Relaxed structures from a DFT study of the reaction Si2H5* + H* → SiH2* + SiH4(g) (elimination from an adsorbed fragment; the group's SiH3 leaves with the other site's H) at two neighbouring rebonded atoms at a step's foot (Si-Si2H5 and Si-H) on otherwise H-covered Si(001)-2×1 with rebonded SB steps

They can include metastable forms and reference structures, such as a clean host or a free molecule. Learned potentials proposed many of the starting structures, and made any amorphous part.

A slab (H96Si206), relaxed in r2SCAN+rVV10 with the first 128 atoms held:
302
Lattice="15.3748 0 0 0 30.7495 0 0 0 25" pbc="T T F"
H 1.922 0.789 6
H 5.766 0.789 6
H 9.609 0.789 6
H 13.453 0.789 6
H 1.922 3.055 6
H 5.766 3.055 6
H 9.609 3.055 6
H 13.453 3.055 6
H 1.922 4.633 6
H 5.766 4.633 6
H 9.609 4.633 6
H 13.453 4.633 6
H 1.922 6.899 6
H 5.766 6.899 6
H 9.609 6.899 6
H 13.453 6.899 6
H 1.922 8.476 6
H 5.766 8.476 6
H 9.609 8.476 6
H 13.453 8.476 6
H 1.922 10.742 6
H 5.766 10.742 6
H 9.609 10.742 6
H 13.453 10.742 6
H 1.922 12.32 6
H 5.766 12.32 6
H 9.609 12.32 6
H 13.453 12.32 6
H 1.922 14.586 6
H 5.766 14.586 6
H 9.609 14.586 6
H 13.453 14.586 6
H 1.922 16.164 6
H 5.766 16.164 6
H 9.609 16.164 6
H 13.453 16.164 6
H 1.922 18.43 6
H 5.766 18.43 6
H 9.609 18.43 6
H 13.453 18.43 6
H 1.922 20.007 6
H 5.766 20.007 6
H 9.609 20.007 6
H 13.453 20.007 6
H 1.922 22.273 6
H 5.766 22.273 6
H 9.609 22.273 6
H 13.453 22.273 6
H 1.922 23.851 6
H 5.766 23.851 6
H 9.609 23.851 6
H 13.453 23.851 6
H 1.922 26.117 6
H 5.766 26.117 6
H 9.609 26.117 6
H 13.453 26.117 6
H 1.922 27.695 6
H 5.766 27.695 6
H 9.609 27.695 6
H 13.453 27.695 6
H 1.922 29.961 6
H 5.766 29.961 6
H 9.609 29.961 6
H 13.453 29.961 6
Si 1.922 1.922 6.968
Si 5.766 1.922 6.968
Si 9.609 1.922 6.968
Si 13.453 1.922 6.968
Si 1.922 5.766 6.968
Si 5.766 5.766 6.968
Si 9.609 5.766 6.968
Si 13.453 5.766 6.968
Si 1.922 9.609 6.968
Si 5.766 9.609 6.968
Si 9.609 9.609 6.968
Si 13.453 9.609 6.968
Si 1.922 13.453 6.968
Si 5.766 13.453 6.968
Si 9.609 13.453 6.968
Si 13.453 13.453 6.968
Si 1.922 17.297 6.968
Si 5.766 17.297 6.968
Si 9.609 17.297 6.968
Si 13.453 17.297 6.968
Si 1.922 21.14 6.968
Si 5.766 21.14 6.968
Si 9.609 21.14 6.968
Si 13.453 21.14 6.968
Si 1.922 24.984 6.968
Si 5.766 24.984 6.968
Si 9.609 24.984 6.968
Si 13.453 24.984 6.968
Si 1.922 28.828 6.968
Si 5.766 28.828 6.968
Si 9.609 28.828 6.968
Si 13.453 28.828 6.968
Si 0 1.922 8.327
Si 3.844 1.922 8.327
Si 7.687 1.922 8.327
Si 11.531 1.922 8.327
Si 0 5.766 8.327
Si 3.844 5.766 8.327
Si 7.687 5.766 8.327
Si 11.531 5.766 8.327
Si 0 9.609 8.327
Si 3.844 9.609 8.327
Si 7.687 9.609 8.327
Si 11.531 9.609 8.327
Si 0 13.453 8.327
Si 3.844 13.453 8.327
Si 7.687 13.453 8.327
Si 11.531 13.453 8.327
Si 0 17.297 8.327
Si 3.844 17.297 8.327
Si 7.687 17.297 8.327
Si 11.531 17.297 8.327
Si 0 21.14 8.327
Si 3.844 21.14 8.327
Si 7.687 21.14 8.327
Si 11.531 21.14 8.327
Si 0 24.984 8.327
Si 3.844 24.984 8.327
Si 7.687 24.984 8.327
Si 11.531 24.984 8.327
Si 0 28.828 8.327
Si 3.844 28.828 8.327
Si 7.687 28.828 8.327
Si 11.531 28.828 8.327
Si 0 3.844 9.63
Si 3.844 3.844 9.63
Si 7.688 3.844 9.63
Si 11.53 3.844 9.63
Si 3.863 11.526 9.615
Si 7.667 11.527 9.615
Si 11.554 11.527 9.613
Si 15.356 11.527 9.615
Si 3.863 26.911 9.616
Si 7.668 26.911 9.616
Si 11.551 26.911 9.616
Si 15.355 26.911 9.616
Si 3.868 15.38 9.669
Si 7.663 15.38 9.669
Si 11.556 15.38 9.669
Si 15.35 15.38 9.669
Si 3.876 19.218 9.711
Si 7.655 19.218 9.711
Si 11.564 19.218 9.711
Si 15.342 19.218 9.711
Si 3.868 23.056 9.669
Si 7.663 23.056 9.669
Si 11.556 23.056 9.669
Si 15.35 23.056 9.669
Si 3.845 7.718 9.794
Si 7.685 7.718 9.794
Si 11.533 7.718 9.795
Si 15.373 7.718 9.794
Si 3.846 30.719 9.795
Si 7.685 30.719 9.795
Si 11.533 30.719 9.795
Si 15.373 30.719 9.795
Si 1.922 3.844 10.944
Si 5.766 3.843 10.945
Si 9.609 3.845 10.945
Si 13.453 3.844 10.944
Si 1.922 11.497 10.868
Si 9.612 11.502 10.863
Si 1.922 26.94 10.869
Si 9.609 26.94 10.869
Si 5.765 11.578 10.958
Si 13.454 11.58 10.958
Si 1.922 15.38 10.954
Si 9.61 15.38 10.954
Si 1.922 19.218 11.006
Si 9.61 19.218 11.006
Si 1.922 23.056 10.953
Si 9.609 23.056 10.953
Si 5.766 26.857 10.958
Si 13.453 26.857 10.958
Si 5.765 15.427 11.072
Si 13.453 15.427 11.073
Si 5.766 23.009 11.073
Si 13.453 23.008 11.073
Si 1.921 7.757 11.234
Si 5.765 7.775 11.244
Si 9.608 7.759 11.234
Si 13.453 7.777 11.244
Si 5.765 19.218 11.174
Si 13.453 19.217 11.175
Si 1.922 30.679 11.234
Si 5.766 30.659 11.245
Si 9.609 30.68 11.235
Si 13.453 30.659 11.245
Si 1.922 13.393 12.162
Si 9.612 13.392 12.163
Si 1.922 25.043 12.161
Si 9.609 25.043 12.161
Si 5.763 13.468 12.337
Si 13.453 13.47 12.338
Si 1.922 17.268 12.304
Si 9.611 17.269 12.304
Si 1.922 21.167 12.304
Si 9.609 21.167 12.304
Si 5.766 24.966 12.338
Si 13.453 24.966 12.338
Si 1.922 2.01 12.429
Si 5.766 2.003 12.427
Si 9.609 2.011 12.429
Si 13.453 2.004 12.427
Si 1.922 5.678 12.429
Si 5.765 5.683 12.427
Si 9.609 5.68 12.43
Si 13.453 5.684 12.426
Si 1.921 9.849 12.523
Si 9.608 9.855 12.514
Si 1.922 28.588 12.525
Si 9.609 28.588 12.525
Si 5.763 9.875 12.557
Si 13.454 9.877 12.557
Si 5.766 17.272 12.555
Si 13.452 17.271 12.557
Si 5.766 21.164 12.555
Si 13.453 21.164 12.556
Si 5.766 28.557 12.559
Si 13.453 28.557 12.559
Si 3.845 2.638 13.642
Si 7.686 2.639 13.642
Si 11.532 2.639 13.642
Si 15.373 2.638 13.642
Si 3.845 5.049 13.643
Si 15.373 5.049 13.642
Si 7.685 5.05 13.644
Si 11.532 5.051 13.642
Si 0.062 13.132 13.567
Si 3.781 13.131 13.569
Si 7.747 13.131 13.563
Si 11.471 13.13 13.57
Si 0.062 25.303 13.567
Si 3.781 25.303 13.567
Si 7.75 25.303 13.567
Si 11.469 25.303 13.567
Si 0.024 10.634 13.736
Si 3.819 10.631 13.737
Si 7.71 10.622 13.744
Si 11.507 10.632 13.732
Si 0.024 27.802 13.736
Si 3.82 27.801 13.736
Si 7.711 27.802 13.736
Si 11.507 27.802 13.736
Si 0.116 17.18 13.804
Si 3.729 17.179 13.804
Si 7.804 17.18 13.801
Si 11.415 17.178 13.807
Si 0.116 21.255 13.804
Si 3.728 21.255 13.803
Si 7.803 21.255 13.803
Si 11.415 21.255 13.804
Si 0.712 15.066 14.901
Si 3.133 15.065 14.901
Si 8.395 15.067 14.898
Si 10.816 15.062 14.904
Si 0.712 23.369 14.9
Si 3.132 23.369 14.9
Si 8.399 23.369 14.9
Si 10.819 23.369 14.9
H -0.001 2.112 15.039
H 3.844 2.112 15.04
H 7.686 2.112 15.04
H 11.532 2.113 15.04
H -0.001 5.576 15.039
H 3.846 5.576 15.04
H 7.685 5.576 15.041
H 11.532 5.577 15.04
Si 0.715 19.217 14.981
Si 3.129 19.218 14.98
Si 8.401 19.217 14.98
Si 10.816 19.217 14.981
H 0.04 10.141 15.145
H 3.793 10.137 15.145
H 11.492 10.132 15.14
H 0.04 28.293 15.146
H 3.804 28.293 15.146
H 7.727 28.293 15.146
H 11.491 28.293 15.146
H 8.666 8.592 15.979
Si 7.872 9.851 15.95
H 0.227 15.066 16.314
H 3.617 15.066 16.314
H 7.907 15.076 16.309
H 11.296 15.057 16.319
H 0.228 23.369 16.314
H 3.617 23.369 16.313
H 7.914 23.369 16.313
H 11.304 23.369 16.314
H 9.947 12.204 16.431
H 0.222 19.218 16.391
H 3.623 19.218 16.39
H 7.907 19.217 16.389
H 11.308 19.218 16.392
H 6.522 9.557 16.506
Si 8.871 11.544 17.221
H 7.835 12.567 17.52
H 9.451 11.054 18.498

A slab (H92Si205), relaxed in r2SCAN+rVV10 with the first 128 atoms held:
297
Lattice="15.3748 0 0 0 30.7495 0 0 0 25" pbc="T T F"
H 1.922 0.789 6
H 5.766 0.789 6
H 9.609 0.789 6
H 13.453 0.789 6
H 1.922 3.055 6
H 5.766 3.055 6
H 9.609 3.055 6
H 13.453 3.055 6
H 1.922 4.633 6
H 5.766 4.633 6
H 9.609 4.633 6
H 13.453 4.633 6
H 1.922 6.899 6
H 5.766 6.899 6
H 9.609 6.899 6
H 13.453 6.899 6
H 1.922 8.476 6
H 5.766 8.476 6
H 9.609 8.476 6
H 13.453 8.476 6
H 1.922 10.742 6
H 5.766 10.742 6
H 9.609 10.742 6
H 13.453 10.742 6
H 1.922 12.32 6
H 5.766 12.32 6
H 9.609 12.32 6
H 13.453 12.32 6
H 1.922 14.586 6
H 5.766 14.586 6
H 9.609 14.586 6
H 13.453 14.586 6
H 1.922 16.164 6
H 5.766 16.164 6
H 9.609 16.164 6
H 13.453 16.164 6
H 1.922 18.43 6
H 5.766 18.43 6
H 9.609 18.43 6
H 13.453 18.43 6
H 1.922 20.007 6
H 5.766 20.007 6
H 9.609 20.007 6
H 13.453 20.007 6
H 1.922 22.273 6
H 5.766 22.273 6
H 9.609 22.273 6
H 13.453 22.273 6
H 1.922 23.851 6
H 5.766 23.851 6
H 9.609 23.851 6
H 13.453 23.851 6
H 1.922 26.117 6
H 5.766 26.117 6
H 9.609 26.117 6
H 13.453 26.117 6
H 1.922 27.695 6
H 5.766 27.695 6
H 9.609 27.695 6
H 13.453 27.695 6
H 1.922 29.961 6
H 5.766 29.961 6
H 9.609 29.961 6
H 13.453 29.961 6
Si 1.922 1.922 6.968
Si 5.766 1.922 6.968
Si 9.609 1.922 6.968
Si 13.453 1.922 6.968
Si 1.922 5.766 6.968
Si 5.766 5.766 6.968
Si 9.609 5.766 6.968
Si 13.453 5.766 6.968
Si 1.922 9.609 6.968
Si 5.766 9.609 6.968
Si 9.609 9.609 6.968
Si 13.453 9.609 6.968
Si 1.922 13.453 6.968
Si 5.766 13.453 6.968
Si 9.609 13.453 6.968
Si 13.453 13.453 6.968
Si 1.922 17.297 6.968
Si 5.766 17.297 6.968
Si 9.609 17.297 6.968
Si 13.453 17.297 6.968
Si 1.922 21.14 6.968
Si 5.766 21.14 6.968
Si 9.609 21.14 6.968
Si 13.453 21.14 6.968
Si 1.922 24.984 6.968
Si 5.766 24.984 6.968
Si 9.609 24.984 6.968
Si 13.453 24.984 6.968
Si 1.922 28.828 6.968
Si 5.766 28.828 6.968
Si 9.609 28.828 6.968
Si 13.453 28.828 6.968
Si 0 1.922 8.327
Si 3.844 1.922 8.327
Si 7.687 1.922 8.327
Si 11.531 1.922 8.327
Si 0 5.766 8.327
Si 3.844 5.766 8.327
Si 7.687 5.766 8.327
Si 11.531 5.766 8.327
Si 0 9.609 8.327
Si 3.844 9.609 8.327
Si 7.687 9.609 8.327
Si 11.531 9.609 8.327
Si 0 13.453 8.327
Si 3.844 13.453 8.327
Si 7.687 13.453 8.327
Si 11.531 13.453 8.327
Si 0 17.297 8.327
Si 3.844 17.297 8.327
Si 7.687 17.297 8.327
Si 11.531 17.297 8.327
Si 0 21.14 8.327
Si 3.844 21.14 8.327
Si 7.687 21.14 8.327
Si 11.531 21.14 8.327
Si 0 24.984 8.327
Si 3.844 24.984 8.327
Si 7.687 24.984 8.327
Si 11.531 24.984 8.327
Si 0 28.828 8.327
Si 3.844 28.828 8.327
Si 7.687 28.828 8.327
Si 11.531 28.828 8.327
Si 0.001 3.844 9.63
Si 3.843 3.844 9.63
Si 7.689 3.844 9.63
Si 11.53 3.844 9.63
Si 3.878 11.518 9.639
Si 7.632 11.534 9.592
Si 11.587 11.534 9.592
Si 15.341 11.518 9.639
Si 3.863 26.91 9.616
Si 7.668 26.911 9.616
Si 11.551 26.911 9.616
Si 15.355 26.91 9.616
Si 3.869 15.378 9.672
Si 7.659 15.382 9.666
Si 11.56 15.382 9.666
Si 15.35 15.378 9.672
Si 3.876 19.218 9.71
Si 7.655 19.219 9.711
Si 11.564 19.219 9.711
Si 15.342 19.218 9.711
Si 3.868 23.056 9.669
Si 7.662 23.057 9.669
Si 11.556 23.057 9.669
Si 15.35 23.056 9.669
Si 3.851 7.724 9.806
Si 7.673 7.711 9.782
Si 11.546 7.711 9.782
Si 15.367 7.724 9.806
Si 3.846 30.719 9.795
Si 7.686 30.719 9.795
Si 11.533 30.719 9.794
Si 15.372 30.719 9.795
Si 9.609 11.586 10.739
Si 1.922 3.843 10.945
Si 5.766 3.841 10.943
Si 13.453 3.841 10.944
Si 9.609 3.85 10.947
Si 1.922 11.491 10.876
Si 9.609 15.412 10.938
Si 1.922 26.939 10.869
Si 9.609 26.943 10.869
Si 5.786 11.545 11.016
Si 13.432 11.545 11.016
Si 1.922 15.373 10.958
Si 1.922 19.216 11.007
Si 9.609 19.228 11.006
Si 1.922 23.055 10.953
Si 9.609 23.06 10.953
Si 5.766 26.856 10.958
Si 13.453 26.856 10.958
Si 5.767 15.416 11.079
Si 13.451 15.416 11.079
Si 5.766 23.008 11.073
Si 13.453 23.007 11.073
Si 9.609 7.742 11.171
Si 1.922 7.759 11.24
Si 5.765 19.215 11.173
Si 13.453 19.215 11.173
Si 1.922 30.678 11.234
Si 5.766 30.659 11.245
Si 9.61 30.681 11.234
Si 13.452 30.659 11.246
Si 5.778 7.781 11.272
Si 13.441 7.781 11.272
Si 9.609 13.421 12.117
Si 1.922 13.386 12.172
Si 1.922 25.042 12.161
Si 9.61 25.046 12.161
Si 9.609 9.893 12.262
Si 1.922 17.265 12.305
Si 9.609 17.283 12.304
Si 1.922 21.166 12.304
Si 9.609 21.174 12.305
Si 5.766 24.966 12.338
Si 13.453 24.965 12.338
Si 1.922 2.008 12.429
Si 5.767 2.003 12.427
Si 9.61 2.013 12.428
Si 13.452 2.003 12.428
Si 1.922 5.677 12.43
Si 5.766 5.678 12.428
Si 9.609 5.692 12.428
Si 13.452 5.678 12.428
Si 5.772 13.458 12.357
Si 13.447 13.459 12.357
Si 1.922 9.847 12.536
Si 1.922 28.587 12.525
Si 9.609 28.59 12.526
Si 5.765 17.268 12.555
Si 13.454 17.268 12.555
Si 5.765 21.162 12.555
Si 13.453 21.162 12.555
Si 5.765 28.557 12.559
Si 13.453 28.556 12.559
Si 5.829 9.857 12.672
Si 13.39 9.857 12.672
Si 7.782 13.133 13.549
Si 11.437 13.132 13.549
Si -0.001 2.636 13.642
Si 3.845 2.636 13.642
Si 7.688 2.641 13.642
Si 11.531 2.642 13.641
Si 3.845 5.047 13.643
Si 15.373 5.047 13.643
Si 7.688 5.053 13.642
Si 11.53 5.053 13.642
Si 0.061 13.128 13.582
Si 3.783 13.127 13.582
Si 0.063 25.302 13.567
Si 3.781 25.302 13.567
Si 7.75 25.304 13.567
Si 11.469 25.303 13.567
Si 7.903 10.64 13.748
Si 11.316 10.64 13.748
Si 0.024 27.801 13.736
Si 3.82 27.801 13.736
Si 7.711 27.802 13.737
Si 11.508 27.802 13.736
Si 0.02 10.627 13.77
Si 3.824 10.626 13.771
Si 0.116 17.179 13.805
Si 3.728 17.179 13.804
Si 7.802 17.181 13.801
Si 11.417 17.181 13.802
Si 0.116 21.255 13.804
Si 3.729 21.255 13.803
Si 7.802 21.256 13.804
Si 11.416 21.256 13.804
Si 0.712 15.068 14.906
Si 3.132 15.068 14.906
Si 8.403 15.065 14.89
Si 10.815 15.065 14.89
Si 0.712 23.368 14.9
Si 3.133 23.369 14.9
Si 8.399 23.37 14.901
Si 10.82 23.37 14.901
H 0 2.11 15.04
H 3.845 2.11 15.039
H 7.689 2.115 15.04
H 11.529 2.116 15.039
H -0.001 5.573 15.041
H 3.845 5.574 15.041
H 7.688 5.579 15.04
H 11.531 5.579 15.04
Si 0.714 19.217 14.981
Si 3.129 19.217 14.98
Si 8.402 19.218 14.98
Si 10.817 19.218 14.98
H 0.039 28.292 15.146
H 3.804 28.293 15.145
H 7.726 28.294 15.146
H 11.493 28.293 15.146
H 0.087 10.154 15.184
H 3.757 10.153 15.185
H 9.61 8.429 15.266
Si 9.609 9.922 15.287
H 0.228 15.073 16.32
H 3.616 15.073 16.319
H 7.907 15.052 16.299
H 11.311 15.051 16.299
H 0.228 23.368 16.313
H 3.616 23.368 16.314
H 7.915 23.371 16.314
H 11.304 23.371 16.314
H 0.222 19.218 16.391
H 3.621 19.217 16.39
H 7.91 19.22 16.39
H 11.309 19.22 16.391
H 9.611 10.363 16.713
